Relaxed structures from a DFT study of the asymmetric 40° grain boundary (8 -5 2)/(1 -3 1) in L10 TiAl

They can include metastable forms and reference structures, such as a clean host or a free molecule. Learned potentials proposed many of the starting structures, and made any amorphous part.

A form of the boundary (103 Al and 103 Ti atoms), relaxed in r2SCAN:
206
Lattice="7.4861 0 -0.0028 0.2787 14.6863 0.0062 -1.8723 -6.8839 30.8294" pbc="T T T"
Al 3.743 0 0
Ti 3.282 2.825 0.154
Al 2.792 5.649 0.293
Ti 2.292 8.469 0.441
Al 1.796 11.283 0.582
Ti 1.323 14.105 0.727
Al 0.589 2.253 0.883
Ti 0.107 5.087 1.033
Al 7.098 7.914 1.162
Ti 6.599 10.723 1.319
Al 6.109 13.532 1.469
Ti 5.382 1.687 1.614
Al 4.909 4.521 1.757
Ti 4.417 7.334 1.904
Al 3.917 10.153 2.054
Ti 3.413 12.951 2.216
Al 2.673 1.094 2.335
Ti 2.225 3.958 2.483
Al 1.743 6.782 2.636
Ti 1.229 9.577 2.788
Al 0.724 12.385 2.946
Ti -0.033 0.505 3.079
Al 7.02 3.375 3.211
Ti 6.555 6.256 3.34
Al 6.042 9.04 3.532
Ti 5.522 11.828 3.689
Al 4.762 -0.053 3.839
Ti 4.292 2.786 3.911
Al 3.871 5.643 4.137
Ti 3.37 8.444 4.238
Al 2.846 11.252 4.415
Ti 2.055 -0.631 4.546
Al 1.622 2.208 4.647
Ti 1.162 5.128 4.801
Al 0.707 7.907 5.115
Ti 0.136 10.67 5.186
Al 6.868 -1.185 5.311
Ti 6.37 1.686 5.374
Al 5.988 4.467 5.494
Ti 5.591 7.378 5.715
Al 5.023 10.09 6.027
Ti 4.338 12.868 6.128
Al 3.717 1.069 6.162
Ti 3.245 3.896 6.24
Al 2.8 6.764 6.576
Ti 2.375 9.593 6.583
Al 0.558 3.331 6.805
Ti 1.006 0.537 6.871
Al 1.75 12.325 6.95
Ti 0.14 6.153 7.449
Al 5.765 -0.021 7.495
Al 4.918 5.55 7.524
Ti 7.223 9.127 7.641
Ti 6.51 11.894 7.582
Ti 5.511 2.858 8.036
Al 2.641 2.219 8.27
Ti 4.804 8.181 8.341
Ti 3.834 11.055 8.359
Ti 3.203 -0.618 8.702
Al 2.134 8.427 8.916
Al 0.345 -1.003 8.993
Al 0.314 4.005 9.194
Ti 3.028 4.773 9.261
Al 5.98 10.38 9.771
Al 5.527 0.737 9.917
Al 5.729 5.584 9.876
Ti 1.162 11.107 9.87
Ti 0.822 1.434 10.161
Ti 0.918 6.362 10.321
Al 3.47 2.311 10.71
Al 3.63 7.135 10.685
Al 3.617 12.169 10.716
Ti 6.023 -1.823 10.905
Ti 6.337 8.043 10.996
Ti 6.132 3.109 11.134
Al 1.242 -0.99 11.479
Al 1.479 8.839 11.538
Al 1.391 3.901 11.567
Ti 4.152 9.677 11.72
Ti 3.89 -0.145 11.946
Ti 4.028 4.75 11.994
Al 6.85 10.482 12.293
Al 6.614 0.621 12.368
Al 6.749 5.567 12.401
Ti 1.771 1.459 12.846
Ti 2.015 11.274 12.769
Ti 1.959 6.39 12.854
Al 4.428 -2.614 13.189
Al 4.654 7.229 13.204
Al 4.5 2.272 13.27
Ti -0.415 -1.796 13.676
Ti -0.302 3.09 13.731
Ti -0.152 8.027 13.659
Al 2.278 -1.006 14.115
Al 2.411 3.908 14.14
Al 2.55 8.847 14.069
Ti 5.21 9.648 14.492
Ti 4.955 -0.184 14.576
Ti 5.115 4.755 14.55
Al 0.167 0.61 15.004
Al 0.326 5.554 14.981
Al 0.406 10.453 14.964
Ti 2.801 -3.435 15.416
Ti 2.85 1.423 15.447
Ti 3.031 6.393 15.385
Al 5.714 7.205 15.828
Al 5.475 -2.638 15.867
Al 5.555 2.261 15.85
Ti 0.671 -1.833 16.34
Ti 0.766 3.061 16.281
Ti 0.926 8 16.256
Al 3.47 3.908 16.692
Al 3.603 8.821 16.716
Al 3.331 -1.032 16.763
Ti 6.183 4.725 17.101
Ti 6.033 -0.211 17.173
Ti 6.296 9.611 17.156
Al 1.227 0.586 17.627
Al 1.381 5.543 17.561
Al 1.453 10.429 17.643
Ti 3.922 1.425 17.977
Ti 4.11 6.356 17.985
Ti 3.866 -3.459 18.062
Al -0.868 2.248 18.431
Al -0.969 -2.667 18.538
Al -0.733 7.194 18.464
Ti 1.853 3.065 18.838
Ti 1.991 7.961 18.886
Ti 1.729 -1.861 19.112
Al 4.402 -1.023 19.294
Al 4.49 3.914 19.264
Al 4.639 8.806 19.352
Ti -0.251 4.706 19.697
Ti -0.456 -0.227 19.836
Ti -0.142 9.638 19.927
Al 2.263 -4.354 20.116
Al 2.251 0.681 20.146
Al 2.411 5.504 20.122
Ti 4.963 1.453 20.51
Ti 5.059 6.381 20.67
Al 0.354 7.078 20.915
Ti 4.719 -3.292 20.961
Al 0.152 2.232 20.956
Al -0.099 -2.564 21.061
Ti 2.853 3.042 21.571
Al 5.567 3.81 21.637
Al 5.536 8.819 21.839
Al 3.747 -0.611 21.916
Ti 2.678 8.434 22.13
Ti 2.047 -3.24 22.473
Ti 1.077 -0.365 22.49
Al 3.24 5.596 22.562
Ti 0.37 4.957 22.796
Ti -0.629 -4.079 23.25
Ti 6.144 -1.311 23.188
Al 0.963 2.265 23.307
Al 0.116 7.836 23.337
Ti 5.741 1.662 23.383
Al 4.131 -4.51 23.882
Al 5.323 4.484 24.027
Ti 4.875 7.278 23.961
Ti 3.506 -1.777 24.249
Al 3.081 1.051 24.256
Ti 2.636 3.919 24.592
Ti 1.543 -5.052 24.704
Al 2.164 6.746 24.67
Al 0.858 -2.275 24.805
Ti 0.29 0.437 25.117
Al -0.107 3.348 25.338
Al -1.266 -5.686 25.514
Ti -0.489 6.13 25.457
Ti 5.745 -2.855 25.645
Al 5.174 -0.092 25.716
Ti 4.719 2.687 26.03
Al 4.259 5.607 26.184
Ti 3.826 8.447 26.285
Al 3.035 -3.436 26.417
Ti 2.511 -0.629 26.594
Al 2.01 2.173 26.695
Ti 1.589 5.029 26.921
Al 1.119 7.869 26.993
Ti 0.359 -4.013 27.143
Al -0.161 -1.224 27.3
Ti -0.674 1.559 27.491
Al -1.139 4.441 27.621
Ti 5.914 7.311 27.753
Al 5.157 -4.569 27.886
Ti 4.652 -1.762 28.044
Al 4.138 1.033 28.195
Ti 3.656 3.858 28.349
Al 3.208 6.721 28.497
Ti 2.468 -5.135 28.616
Al 1.964 -2.338 28.778
Ti 1.464 0.482 28.927
Al 0.972 3.294 29.074
Ti 0.499 6.128 29.217
Al -0.228 -5.717 29.363
Ti -0.718 -2.907 29.512
Al -1.217 -0.098 29.67
Ti 5.774 2.729 29.799
Al 5.292 5.562 29.948
Ti 4.558 -6.289 30.104
Al 4.085 -3.468 30.249
Ti 3.589 -0.653 30.391
Al 3.089 2.166 30.539
Ti 2.599 4.991 30.677

A form of the boundary (108 Al and 108 Ti atoms), relaxed in r2SCAN:
216
Lattice="7.4861 0 0.003 0.2787 14.6863 0.0014 1.7383 5.9373 32.2609" pbc="T T T"
Al 0 0 0
Ti 6.971 2.811 0.161
Al 6.502 5.635 0.303
Ti 6.058 8.478 0.43
Al 5.589 11.31 0.568
Ti 5.083 14.123 0.738
Al 4.291 2.238 0.896
Ti 3.806 5.055 1.038
Al 3.359 7.9 1.163
Ti 2.9 10.742 1.304
Al 2.404 13.563 1.449
Ti 1.61 1.675 1.628
Al 1.11 4.487 1.777
Ti 0.662 7.329 1.899
Al 7.693 10.174 2.029
Ti 7.205 12.986 2.193
Al 6.413 1.111 2.361
Ti 5.907 3.915 2.52
Al 5.445 6.746 2.624
Ti 5.005 9.607 2.756
Al 4.529 12.429 2.925
Ti 4.011 15.219 3.098
Al 3.215 3.34 3.252
Ti 2.743 6.165 3.361
Al 2.313 9.023 3.489
Ti 1.847 11.887 3.621
Al 1.337 14.676 3.826
Ti 0.519 2.777 4
Al 7.534 5.6 4.128
Ti 7.074 8.456 4.189
Al 6.651 11.297 4.419
Ti 6.141 14.094 4.544
Al 5.337 2.211 4.743
Ti 4.823 5.016 4.838
Al 4.407 7.855 4.931
Ti 3.95 10.756 5.075
Al 3.472 13.526 5.413
Ti 2.634 1.616 5.481
Al 2.152 4.464 5.597
Ti 1.658 7.333 5.658
Al 1.289 10.124 5.787
Ti 0.865 13.012 5.986
Al 7.803 15.748 6.284
Ti 6.858 3.881 6.39
Al 6.493 6.726 6.444
Ti 6.05 9.552 6.527
Al 5.566 12.396 6.895
Ti 5.087 15.19 6.923
Al 3.345 8.971 7.078
Al 4.235 3.306 7.2
Ti 3.799 6.17 7.16
Al 1.06 5.634 7.764
Al 7.726 11.241 7.83
Ti 2.968 11.76 7.774
Ti 1.537 2.844 7.866
Ti 2.562 14.701 8.006
Ti 0.81 8.514 8.364
Al 5.424 7.877 8.548
Al 6.287 2.092 8.571
Ti 7.514 13.934 8.608
Ti 5.999 5.076 9.076
Ti 4.897 13.951 9.203
Al 3.135 4.618 9.276
Al 3.155 9.572 9.49
Ti 5.823 10.46 9.514
Ti 3.705 2.036 10.122
Al 1.249 16.073 10.053
Al 0.921 6.334 10.202
Al 1.096 11.154 10.167
Ti 3.679 7.017 10.471
Ti 3.765 11.951 10.622
Al 6.502 12.722 10.942
Al 6.248 3.061 10.984
Al 6.336 7.909 10.958
Ti 1.748 13.683 11.179
Ti 1.462 3.817 11.288
Ti 1.508 8.689 11.444
Al 4.144 4.598 11.733
Al 4.329 14.45 11.801
Al 4.245 9.489 11.858
Ti 6.995 15.229 12.036
Ti 6.769 5.451 12.211
Ti 6.875 10.322 12.28
Al 2.232 16.076 12.576
Al 2.011 6.225 12.672
Al 2.115 11.156 12.687
Ti 4.895 16.882 13.041
Ti 4.663 7.07 13.131
Ti 4.84 11.99 13.138
Al 7.307 2.989 13.474
Al 7.528 12.815 13.466
Al 7.366 7.862 13.565
Ti 2.709 13.617 13.912
Ti 2.476 3.797 13.954
Ti 2.556 8.664 14.039
Al 5.417 14.443 14.335
Al 5.174 4.598 14.383
Al 5.27 9.496 14.434
Ti 7.977 10.338 14.837
Ti 8.081 15.253 14.762
Ti 7.851 5.42 14.862
Al 3.282 16.043 15.222
Al 3.045 6.211 15.298
Al 3.177 11.145 15.263
Ti 5.724 7.021 15.741
Ti 5.88 11.967 15.667
Ti 5.963 16.855 15.684
Al 0.876 2.97 16.13
Al 1.096 12.788 16.086
Al 8.42 7.838 16.174
Ti 3.792 13.605 16.518
Ti 3.553 3.771 16.576
Ti 3.636 8.659 16.592
Al 6.234 4.583 17.038
Al 6.339 9.482 16.996
Al 6.471 14.415 16.962
Ti 1.539 10.289 17.422
Ti 1.665 15.207 17.398
Ti 1.435 5.373 17.498
Al 4.246 11.131 17.826
Al 4.099 6.184 17.924
Al 4.342 16.028 17.877
Ti 6.96 11.962 18.221
Ti 6.808 7.01 18.348
Ti 7.04 16.829 18.306
Al 2.15 12.764 18.694
Al 1.988 7.811 18.794
Al 2.209 17.637 18.786
Ti 4.676 8.637 19.121
Ti 4.853 13.557 19.129
Ti 4.621 3.745 19.219
Al 7.401 9.47 19.573
Al 7.505 14.401 19.587
Al 7.284 4.551 19.684
Ti 2.641 10.304 19.98
Ti 2.747 15.175 20.049
Ti 2.521 5.397 20.224
Al 5.271 11.138 20.401
Al 5.187 6.176 20.458
Al 5.372 16.028 20.527
Ti 8.008 11.938 20.816
Ti 8.054 16.81 20.972
Ti 7.768 6.943 21.081
Al 3.014 7.904 21.318
Al 3.18 12.718 21.302
Al 3.268 17.566 21.276
Ti 5.751 8.675 21.638
Ti 5.837 13.609 21.788
Al 8.421 9.472 22.092
Al 8.595 14.293 22.057
Ti 5.811 18.591 22.138
Al 8.267 4.553 22.207
Ti 3.693 10.166 22.746
Al 6.361 11.054 22.77
Al 6.381 16.008 22.984
Ti 4.619 6.676 23.057
Ti 3.517 15.55 23.184
Ti 2.002 6.692 23.652
Al 4.092 12.749 23.712
Al 3.229 18.535 23.689
Ti 8.706 12.113 23.896
Ti 6.954 5.926 24.253
Al 1.79 9.385 24.43
Ti 7.979 17.782 24.394
Ti 6.548 8.866 24.485
Al 8.456 14.992 24.496
Ti 5.717 14.456 25.1
Al 5.281 17.32 25.059
Al 6.171 11.656 25.182
Ti 4.429 5.436 25.337
Al 3.95 8.231 25.364
Ti 3.466 11.074 25.733
Al 3.023 13.9 25.816
Ti 2.658 16.745 25.87
Al 1.713 4.878 25.976
Ti 8.651 7.614 26.274
Al 8.227 10.503 26.472
Ti 7.858 13.293 26.601
Al 7.364 16.162 26.662
Al 6.044 7.1 26.847
Ti 6.882 19.01 26.779
Ti 5.566 9.87 27.185
Al 5.109 12.772 27.329
Ti 4.693 15.61 27.421
Al 4.179 18.416 27.517
Ti 3.375 6.533 27.715
Al 2.865 9.329 27.84
Ti 2.442 12.171 28.071
Al 1.982 15.026 28.132
Ti 8.997 17.85 28.26
Al 8.18 5.951 28.433
Ti 7.669 8.74 28.639
Al 7.203 11.604 28.77
Ti 6.773 14.461 28.898
Al 6.301 17.286 29.008
Ti 5.505 5.408 29.162
Al 4.987 8.197 29.335
Ti 4.512 11.019 29.503
Al 4.071 13.881 29.636
Ti 3.609 16.711 29.74
Al 3.103 19.515 29.899
Ti 2.311 7.64 30.066
Al 1.823 10.452 30.23
Ti 8.854 13.298 30.36
Al 8.406 16.139 30.483
Ti 7.906 18.951 30.632
Al 7.112 7.064 30.811
Ti 6.616 9.884 30.955
Al 6.157 12.727 31.096
Ti 5.71 15.571 31.222
Al 5.225 18.389 31.364
Ti 4.434 6.503 31.522
Al 3.927 9.316 31.691
Ti 3.458 12.149 31.83
Al 3.014 14.992 31.957
Ti 2.545 17.816 32.098

A form of the boundary (108 Al and 108 Ti atoms), relaxed in r2SCAN:
216
Lattice="7.4861 0 0.001 0.2787 14.6863 0.0065 1.6472 6.0399 32.1828" pbc="T T T"
Al 0 0 0
Ti 6.991 2.809 0.139
Al 6.508 5.633 0.288
Ti 6.055 8.482 0.436
Al 5.575 11.312 0.583
Ti 5.078 14.122 0.738
Al 4.307 2.236 0.88
Ti 3.814 5.052 1.022
Al 3.357 7.903 1.165
Ti 2.885 10.749 1.32
Al 2.393 13.565 1.468
Ti 1.622 1.677 1.624
Al 1.125 4.484 1.754
Ti 0.663 7.32 1.89
Al 7.678 10.173 2.048
Ti 7.187 12.981 2.223
Al 6.426 1.107 2.361
Ti 5.931 3.912 2.492
Al 5.446 6.743 2.606
Ti 4.996 9.623 2.771
Al 4.506 12.44 2.941
Ti 4.016 15.233 3.1
Al 3.244 3.348 3.229
Ti 2.745 6.153 3.345
Al 2.3 9.016 3.488
Ti 1.815 11.881 3.643
Al 1.335 14.681 3.86
Ti 0.573 2.785 3.972
Al 7.55 5.587 4.105
Ti 7.063 8.432 4.185
Al 6.595 11.306 4.473
Ti 6.105 14.092 4.597
Al 5.376 2.229 4.699
Ti 4.854 5.028 4.807
Al 4.393 7.853 4.908
Ti 3.906 10.805 5.108
Al 3.5 13.533 5.428
Ti 2.697 1.663 5.456
Al 2.201 4.454 5.589
Ti 1.653 7.291 5.639
Al 1.239 10.073 5.768
Ti 0.776 12.967 5.997
Al 7.824 15.739 6.306
Ti 6.926 3.828 6.369
Al 6.511 6.711 6.437
Ti 5.985 9.558 6.521
Ti 5.185 15.367 6.929
Ti 3.799 6.211 7.122
Al 3.323 8.939 7.063
Al 4.334 3.372 7.179
Ti 5.401 12.53 7.308
Ti 2.789 11.64 7.65
Al 1.086 5.581 7.773
Al 7.629 11.157 7.795
Ti 1.667 2.764 7.853
Al 2.832 14.505 8.045
Ti 0.844 8.483 8.317
Al 5.434 7.853 8.535
Ti 6.452 2.211 8.618
Ti 7.762 13.731 8.641
Ti 6.015 5.082 8.993
Al 3.178 4.671 9.238
Al 5.353 14.603 9.424
Al 3.132 9.625 9.466
Ti 5.826 10.364 9.542
Al 1.33 15.951 9.967
Al 1.094 11.177 10.11
Ti 3.739 2.143 10.159
Al 0.876 6.374 10.178
Ti 3.788 12.172 10.316
Ti 3.642 7.105 10.441
Al 6.476 12.735 10.884
Al 6.154 3.164 11.001
Al 6.287 7.945 10.973
Ti 1.344 3.784 11.067
Ti 1.639 13.632 11.294
Ti 1.436 8.702 11.407
Al 4.069 4.674 11.726
Al 4.2 9.572 11.814
Al 4.254 14.509 11.799
Ti 6.946 15.317 11.883
Ti 6.738 5.524 12.218
Ti 6.876 10.405 12.247
Al 2.177 16.124 12.512
Al 1.948 6.26 12.626
Al 2.109 11.201 12.61
Ti 4.766 12.046 13.025
Ti 4.845 16.941 13.027
Ti 4.581 7.102 13.107
Al 7.257 3.044 13.422
Al 7.465 12.869 13.447
Al 7.314 7.919 13.543
Ti 2.404 3.855 13.888
Ti 2.67 13.667 13.909
Ti 2.516 8.743 13.98
Al 5.378 14.491 14.288
Al 5.114 4.655 14.359
Al 5.221 9.563 14.384
Ti 8.031 15.308 14.699
Ti 7.79 5.468 14.846
Ti 7.929 10.38 14.814
Al 3.143 11.199 15.217
Al 3.236 16.106 15.178
Al 2.98 6.268 15.265
Ti 5.839 12.029 15.617
Ti 5.669 7.084 15.699
Ti 5.923 16.911 15.651
Al 1.042 12.844 16.05
Al 0.826 3.027 16.09
Al 8.375 7.896 16.13
Ti 3.493 3.829 16.529
Ti 3.747 13.656 16.481
Ti 3.577 8.711 16.563
Al 6.436 14.473 16.915
Al 6.18 4.634 17.002
Al 6.273 9.541 16.963
Ti 1.627 15.272 17.334
Ti 1.488 10.36 17.366
Ti 1.385 5.433 17.481
Al 4.196 11.177 17.796
Al 4.302 16.085 17.821
Al 4.038 6.249 17.892
Ti 6.901 11.997 18.2
Ti 6.746 7.073 18.271
Ti 7.012 16.886 18.292
Al 2.102 12.821 18.637
Al 1.951 7.872 18.733
Al 2.159 17.696 18.758
Ti 4.835 13.638 19.073
Ti 4.571 3.8 19.153
Ti 4.65 8.694 19.155
Al 7.307 9.539 19.57
Al 7.468 14.48 19.554
Al 7.239 4.616 19.668
Ti 2.541 10.336 19.933
Ti 2.679 15.216 19.962
Ti 2.47 5.423 20.297
Al 5.162 6.231 20.381
Al 5.217 11.168 20.366
Al 5.347 16.066 20.454
Ti 7.98 12.038 20.773
Ti 7.777 7.108 20.886
Ti 8.072 16.957 21.113
Al 3.13 12.795 21.207
Al 3.262 17.576 21.179
Al 2.94 8.005 21.296
Ti 5.775 13.635 21.739
Ti 5.628 8.569 21.864
Al 8.54 14.366 22.002
Ti 5.677 18.597 22.021
Al 8.323 9.563 22.07
Al 8.086 4.789 22.213
Ti 3.591 10.376 22.638
Al 6.284 11.115 22.714
Al 4.063 6.137 22.756
Al 6.238 16.069 22.942
Ti 3.401 15.659 23.187
Ti 1.654 7.009 23.539
Al 3.982 12.888 23.645
Ti 2.964 18.529 23.561
Ti 8.572 12.258 23.863
Al 6.585 6.235 24.135
Ti 7.749 17.976 24.327
Al 1.787 9.583 24.385
Al 8.33 15.159 24.407
Ti 6.627 9.101 24.53
Ti 4.015 8.21 24.872
Al 5.083 17.368 25.001
Al 6.093 11.801 25.117
Ti 5.618 14.529 25.058
Ti 4.231 5.373 25.251
Ti 3.432 11.182 25.659
Al 2.905 14.03 25.743
Ti 2.49 16.912 25.811
Al 1.592 5.001 25.874
Ti 8.641 7.774 26.183
Al 8.177 10.667 26.412
Ti 7.763 13.449 26.541
Al 7.215 16.287 26.591
Ti 6.72 19.077 26.724
Al 5.916 7.207 26.752
Ti 5.51 9.935 27.072
Al 5.024 12.887 27.272
Ti 4.563 15.713 27.373
Al 4.04 18.511 27.481
Ti 3.311 6.648 27.583
Al 2.821 9.435 27.707
Ti 2.353 12.308 27.995
Al 1.867 15.153 28.075
Ti 8.844 17.955 28.208
Al 8.081 6.059 28.32
Ti 7.601 8.859 28.537
Al 7.117 11.724 28.692
Ti 6.671 14.587 28.835
Al 6.172 17.392 28.951
Ti 5.4 5.508 29.08
Al 4.91 8.3 29.239
Ti 4.421 11.117 29.409
Al 3.971 13.997 29.574
Ti 3.485 16.828 29.688
Al 2.99 19.633 29.819
Ti 2.229 7.76 29.957
Al 1.738 10.568 30.132
Ti 8.753 13.42 30.29
Al 8.291 16.256 30.426
Ti 7.794 19.063 30.556
Al 7.023 7.175 30.712
Ti 6.531 9.992 30.86
Al 6.059 12.838 31.015
Ti 5.602 15.688 31.157
Al 5.109 18.505 31.3
Ti 4.339 6.619 31.442
Al 3.841 9.428 31.597
Ti 3.362 12.258 31.744
Al 2.908 15.107 31.892
Ti 2.425 17.931 32.041

A form of the boundary (108 Al and 108 Ti atoms), relaxed in r2SCAN:
216
Lattice="7.4861 0 0.0036 0.2787 14.6863 0.0021 -2.7273 -0.8868 32.2604" pbc="T T T"
Ti 0.139 7.343 0
Al 7.141 10.185 0.124
Ti 6.666 13.006 0.288
Al 5.893 1.12 0.452
Ti 5.42 3.939 0.594
Al 4.935 6.778 0.733
Ti 4.451 9.602 0.876
Al 3.975 12.423 1.032
Ti 3.21 0.541 1.182
Al 2.722 3.361 1.311
Ti 2.257 6.218 1.457
Al 1.78 9.043 1.602
Ti 1.287 11.844 1.743
Al 0.517 -0.026 1.914
Ti 0.022 2.782 2.058
Al 7.058 5.636 2.196
Ti 6.582 8.497 2.292
Al 6.081 11.299 2.496
Ti 5.585 14.094 2.658
Al 4.83 2.212 2.82
Ti 4.337 5.045 2.894
Al 3.893 7.906 3.102
Ti 3.383 10.716 3.237
Al 2.908 13.512 3.412
Ti 2.131 1.638 3.515
Al 1.677 4.476 3.628
Ti 1.197 7.396 3.783
Al 0.738 10.142 4.035
Ti 0.216 12.953 4.095
Al 6.952 1.076 4.281
Ti 6.424 3.95 4.363
Al 6.031 6.747 4.489
Ti 5.574 9.592 4.633
Al 5.042 12.379 4.949
Ti 4.181 0.45 5.088
Al 3.788 3.327 5.149
Ti 3.318 6.167 5.223
Al 2.794 9.023 5.606
Ti 2.381 11.848 5.681
Ti 1.076 2.805 5.843
Al 0.618 5.6 5.781
Al 1.602 -0.059 5.868
Al -0.294 11.251 6.358
Al 5.855 2.204 6.473
Al 4.972 7.875 6.534
Ti 0.194 8.41 6.485
Ti 6.672 14.084 6.52
Ti 5.572 5.109 7.062
Al 2.697 4.479 7.238
Ti 4.63 10.58 7.232
Ti 3.972 13.4 7.325
Ti 3.304 1.682 7.711
Al 0.476 1.202 7.948
Ti 1.89 10.55 7.947
Al 0.4 6.173 8.193
Ti 3.063 7.024 8.201
Al 6.158 12.531 8.663
Ti 1.403 13.307 8.85
Al 5.663 2.939 8.897
Al 5.827 7.721 8.871
Ti 0.943 3.622 9.147
Ti 1.038 8.528 9.364
Al 3.712 9.333 9.603
Al 3.478 -0.266 9.703
Al 3.588 4.509 9.662
Ti 6.155 0.337 9.814
Ti 6.455 10.201 9.968
Ti 6.239 5.268 10.145
Al 1.373 1.21 10.443
Al 1.56 11.029 10.54
Al 1.494 6.074 10.558
Ti 4.244 11.883 10.553
Ti 4.033 2.07 10.924
Ti 4.12 6.945 10.966
Al -0.518 12.662 11.243
Al -0.746 2.808 11.345
Al -0.653 7.739 11.401
Ti 2.153 13.485 11.741
Ti 1.892 3.657 11.823
Ti 2.056 8.552 11.864
Al 4.842 14.274 12.137
Al 4.745 9.422 12.152
Al 4.606 4.468 12.262
Ti -0.292 0.393 12.617
Ti -0.056 10.201 12.633
Ti -0.195 5.273 12.735
Al 2.66 11.038 13.027
Al 2.41 1.201 13.077
Al 2.512 6.087 13.14
Ti 5.311 11.849 13.426
Ti 5.206 6.93 13.545
Ti 5.088 2.019 13.552
Al 0.517 12.645 13.907
Al 0.286 2.809 13.986
Al 0.414 7.732 13.987
Ti 2.969 3.626 14.436
Ti 3.125 8.572 14.37
Ti 3.206 13.457 14.373
Al 5.808 9.388 14.791
Al 5.881 14.252 14.807
Al 5.659 4.447 14.87
Ti 1.026 10.194 15.227
Ti 0.785 0.372 15.264
Ti 0.87 5.248 15.308
Al 3.47 1.183 15.718
Al 3.569 6.084 15.71
Al 3.712 11.015 15.651
Ti -1.217 6.902 16.131
Ti -1.098 11.818 16.086
Ti 6.151 1.986 16.176
Al 1.582 12.621 16.544
Al 1.341 2.789 16.61
Al 1.484 7.72 16.552
Ti 4.027 3.61 17.035
Ti 4.183 8.556 16.954
Ti 4.268 13.431 16.998
Al -0.606 9.357 17.392
Al -0.828 -0.448 17.454
Al -0.755 4.415 17.47
Ti 2.084 10.178 17.826
Ti 1.847 0.347 17.888
Ti 1.928 5.232 17.892
Al 4.639 6.072 18.275
Al 4.767 10.995 18.275
Al 4.535 1.159 18.355
Ti -0.153 6.874 18.716
Ti -0.035 11.785 18.71
Ti -0.258 1.955 18.836
Al 2.54 7.716 19.121
Al 2.393 2.766 19.235
Al 2.643 12.602 19.184
Ti 5.248 8.531 19.526
Ti 5.109 3.602 19.629
Ti 5.345 13.411 19.645
Al 0.447 9.336 20
Al 0.211 -0.47 20.125
Al 0.308 4.382 20.11
Ti 2.997 5.252 20.398
Ti 3.161 10.147 20.439
Ti 2.9 0.319 20.521
Al 5.706 6.065 20.86
Al 5.799 10.996 20.917
Al 5.571 1.142 21.019
Ti 0.933 6.859 21.296
Ti 1.02 11.734 21.338
Ti 0.809 1.921 21.709
Al 3.493 2.775 21.722
Al 3.559 7.73 21.704
Al 3.68 12.594 21.819
Ti -1.186 8.536 22.117
Ti -1.402 3.603 22.294
Ti -1.102 13.467 22.448
Al 1.296 -0.616 22.557
Al 1.465 9.295 22.6
Al 1.341 4.471 22.659
Ti 4.015 5.276 22.898
Ti 4.11 10.181 23.114
Ti 3.65 0.497 23.412
Al -0.774 6.083 23.391
Al -0.61 10.865 23.365
Al -1.105 1.273 23.599
Ti 1.99 6.78 24.061
Al 4.653 7.631 24.069
Ti 3.163 3.254 24.315
Al 4.577 12.602 24.314
Ti 1.749 12.121 24.55
Ti 1.081 0.404 24.937
Ti 0.423 3.224 25.03
Al 2.356 9.324 25.024
Ti -0.519 8.695 25.2
Ti -1.619 -0.28 25.742
Al 0.081 5.929 25.728
Ti 4.858 5.394 25.777
Al -0.803 11.6 25.788
Al 5.347 2.553 25.904
Ti 3.977 10.998 26.419
Al 3.451 13.863 26.394
Al 4.434 8.204 26.481
Ti 2.672 1.956 26.581
Al 2.259 4.781 26.656
Ti 1.735 7.637 27.039
Al 1.265 10.477 27.113
Ti 0.871 13.354 27.174
Al 0.011 1.424 27.313
Ti -0.521 4.212 27.629
Al -0.978 7.057 27.773
Ti -1.371 9.854 27.899
Al -1.899 12.728 27.981
Ti 4.836 0.851 28.167
Al 4.315 3.661 28.227
Ti 3.856 6.408 28.479
Al 3.376 9.327 28.634
Ti 2.922 12.165 28.747
Al 2.145 0.291 28.85
Ti 1.67 3.088 29.025
Al 1.16 5.898 29.16
Ti 0.716 8.758 29.367
Al 0.222 11.592 29.442
Ti -0.532 -0.291 29.603
Al -1.028 2.505 29.766
Ti -1.529 5.307 29.969
Al -2.006 8.168 30.066
Ti 5.031 11.022 30.204
Al 4.536 13.83 30.348
Ti 3.766 1.96 30.519
Al 3.273 4.76 30.659
Ti 2.796 7.586 30.805
Al 2.331 10.443 30.951
Ti 1.843 13.263 31.08
Al 1.077 1.381 31.23
Ti 0.602 4.202 31.386
Al 0.118 7.026 31.529
Ti -0.367 9.865 31.668
Al -0.84 12.684 31.81
Ti -1.614 0.798 31.974
Al -2.088 3.619 32.138
